Relaxed structures: Cs2RhCl5

In Cs2RhCl5, every Cl atom was replaced by F, Br or I. Each began in the structure of Cs2RhCl5, and the atoms and the lattice relaxed within its symmetry.

Cs2RhCl5 (P4/mmm), spin-polarized, unstable to distortion according to a learned potential, relaxed in PBEsol (GPAW):
{"group": "P4/mmm", "cell": {"a": 7.274, "c": 4.793}, "sites": [["Cl", "1b", 0, 0, 0.5], ["Cl", "4j", 0.2275, 0.2275, 0], ["Cs", "2e", 0, 0.5, 0.5], ["Rh", "1a", 0, 0, 0]]}

Cs2RhF5 (P4/mmm), spin-polarized, relaxed in PBEsol (GPAW):
{"group": "P4/mmm", "cell": {"a": 6.494, "c": 4.06}, "sites": [["Cs", "2e", 0, 0.5, 0.5], ["F", "1b", 0, 0, 0.5], ["F", "4j", 0.2162, 0.2162, 0], ["Rh", "1a", 0, 0, 0]]}

Cs2RhBr5 (P4/mmm), unstable to distortion according to a learned potential, relaxed in PBEsol (GPAW):
{"group": "P4/mmm", "cell": {"a": 7.513, "c": 5.1}, "sites": [["Br", "1b", 0, 0, 0.5], ["Br", "4j", 0.2339, 0.2339, 0], ["Cs", "2e", 0, 0.5, 0.5], ["Rh", "1a", 0, 0, 0]]}

Cs2RhI5 (P4/mmm), unstable to distortion according to a learned potential, relaxed in PBEsol (GPAW):
{"group": "P4/mmm", "cell": {"a": 7.9, "c": 5.504}, "sites": [["Cs", "2e", 0, 0.5, 0.5], ["I", "1b", 0, 0, 0.5], ["I", "4j", 0.2391, 0.2391, 0], ["Rh", "1a", 0, 0, 0]]}

Cs2RhBr5 (P4/mmm), held on the lattice of Cs2RhCl5, relaxed in r2SCAN (VASP):
{"group": "P4/mmm", "cell": {"a": 7.4, "c": 4.848}, "sites": [["Br", "1b", 0, 0, 0.5], ["Br", "4j", 0.2401, 0.2401, 0], ["Cs", "2e", 0, 0.5, 0.5], ["Rh", "1a", 0, 0, 0]]}

Cs2RhBr5 (P4/mmm), held on the lattice of Cs2RhCl5, relaxed in PBEsol (GPAW):
{"group": "P4/mmm", "cell": {"a": 7.274, "c": 4.793}, "sites": [["Br", "1b", 0, 0, 0.5], ["Br", "4j", 0.2425, 0.2425, 0], ["Cs", "2e", 0, 0.5, 0.5], ["Rh", "1a", 0, 0, 0]]}
